Relaxed crystal structures

CsCr3Sb5 (Amm2), relaxed in r2SCAN:
{"group": "Amm2", "cell": {"a": 9.561, "b": 9.928, "c": 5.499}, "sites": [["Cs", "2a", 0, 0, 0], ["Cr", "2b", 0.5, 0, 0.4705], ["Cr", "4e", 0.5, 0.2467, 0.2406], ["Sb", "2b", 0.5, 0, 0.9673], ["Sb", "8f", 0.2653, 0.1652, 0.4994]]}

Cs3Cr3Hg4Sb5 (Amm2), relaxed in r2SCAN:
{"group": "Amm2", "cell": {"a": 18.528, "b": 9.85, "c": 5.565}, "sites": [["Cs", "2a", 0, 0, 0], ["Cs", "4c", 0.2574, 0, 0.0018], ["Cr", "2b", 0.5, 0, 0.5341], ["Cr", "4e", 0.5, 0.245, 0.7639], ["Hg", "8f", 0.1149, 0.1665, 0.5004], ["Sb", "2b", 0.5, 0, 0.038], ["Sb", "8f", 0.3796, 0.1655, 0.5035]]}

CsCr3Bi5 (Amm2), relaxed in r2SCAN:
{"group": "Amm2", "cell": {"a": 9.635, "b": 10.247, "c": 5.76}, "sites": [["Cs", "2a", 0, 0, 0], ["Cr", "2b", 0.5, 0, 0.456], ["Cr", "4e", 0.5, 0.2437, 0.2332], ["Bi", "2b", 0.5, 0, 0.9553], ["Bi", "8f", 0.2562, 0.1653, 0.4961]]}

CsCrBi2Sb (Pm), relaxed in r2SCAN:
{"group": "Pm", "cell": {"a": 5.404, "b": 21.658, "c": 5.57, "beta": 119.01}, "sites": [["Cs", "1a", 0, 0, 0], ["Cs", "2c", 0.0006, 0.254, 0.001], ["Cr", "1b", 0.0046, 0.5, 0.5138], ["Cr", "1b", 0.4679, 0.5, 0.0012], ["Cr", "1b", 0.4921, 0.5, 0.4887], ["Bi", "2c", 0.3379, 0.3866, 0.673], ["Bi", "2c", 0.6662, 0.3866, 0.3295], ["Bi", "2c", 0.6682, 0.1306, 0.3363], ["Sb", "1b", 0.9643, 0.5, 0.0013], ["Sb", "2c", 0.3342, 0.1316, 0.6684]]}

CsCrSnBi2 (Pm), relaxed in r2SCAN:
{"group": "Pm", "cell": {"a": 5.416, "b": 21.239, "c": 5.647, "beta": 118.63}, "sites": [["Cs", "1a", 0, 0, 0], ["Cs", "2c", 0.0006, 0.2573, 0.0023], ["Cr", "1b", 0.4519, 0.5, 0.0023], ["Cr", "1b", 0.4765, 0.5, 0.4847], ["Cr", "1b", 0.9939, 0.5, 0.5199], ["Sn", "1b", 0.9499, 0.5, 0.0024], ["Sn", "2c", 0.6696, 0.1292, 0.3392], ["Bi", "2c", 0.3313, 0.1315, 0.6631], ["Bi", "2c", 0.3371, 0.3873, 0.6766], ["Bi", "2c", 0.6632, 0.3872, 0.3281]]}

Cs3Cr3Sn2Bi6Sb (Pm), relaxed in r2SCAN:
{"group": "Pm", "cell": {"a": 5.419, "b": 21.483, "c": 5.61, "beta": 118.8}, "sites": [["Cs", "1a", 0, 0, 0], ["Cs", "2c", 0.0011, 0.2562, 0.0023], ["Cr", "1b", 0.469, 0.5, 0.0029], ["Cr", "1b", 0.4932, 0.5, 0.4911], ["Cr", "1b", 1.0044, 0.5, 0.5142], ["Sb", "1b", 0.9654, 0.5, 0.0027], ["Sn", "2c", 0.67, 0.1283, 0.3384], ["Bi", "2c", 0.3313, 0.1305, 0.6643], ["Bi", "2c", 0.3391, 0.3862, 0.6749], ["Bi", "2c", 0.6673, 0.3861, 0.3306]]}

Cs3Cr3Bi7Sb2 (P1), relaxed in r2SCAN:
{"group": "P1", "cell": {"a": 5.439, "b": 5.581, "c": 21.656, "alpha": 89.99, "beta": 90, "gamma": 60.84}, "sites": [["Cs", "1a", 0, 0, 0], ["Cs", "1a", 0.0003, 0.9997, 0.2591], ["Cs", "1a", 0.9999, 0.0001, 0.5115], ["Cr", "1a", 0.5097, 0.4876, 0.7563], ["Cr", "1a", 0.5335, 0.0001, 0.7563], ["Cr", "1a", 0.9971, 0.5126, 0.7563], ["Bi", "1a", 0.3326, 0.3351, 0.3884], ["Bi", "1a", 0.3344, 0.329, 0.6432], ["Bi", "1a", 0.3341, 0.3321, 0.1256], ["Bi", "1a", 0.3347, 0.3289, 0.8695], ["Bi", "1a", 0.6633, 0.6714, 0.6432], ["Bi", "1a", 0.6635, 0.6712, 0.8695], ["Bi", "1a", 0.6663, 0.6677, 0.1255], ["Sb", "1a", 0.0367, 0.0001, 0.7568], ["Sb", "1a", 0.6664, 0.6674, 0.3892]]}

Cs3Cr3Bi7As2 (Cm), relaxed in r2SCAN:
{"group": "Cm", "cell": {"a": 8.863, "b": 5.689, "c": 21.957, "beta": 90}, "sites": [["Cs", "2a", 0, 0, 0], ["Cs", "2a", 0.0005, 0, 0.5022], ["Cs", "2a", 0.0011, 0, 0.262], ["Cr", "2a", 0.5, 0, 0.7521], ["Cr", "4b", 0.25, 0.25, 0.7522], ["Bi", "2a", 0.3249, 0, 0.6383], ["Bi", "2a", 0.3246, 0, 0.8661], ["Bi", "2a", 0.329, 0, 0.1264], ["Bi", "2a", 0.6562, 0, 0.3852], ["Bi", "2a", 0.6716, 0, 0.1266], ["Bi", "2a", 0.6753, 0, 0.6382], ["Bi", "2a", 0.675, 0, 0.8661], ["As", "2a", 0.3314, 0, 0.3866], ["As", "2a", 0.9999, 0, 0.7523]]}
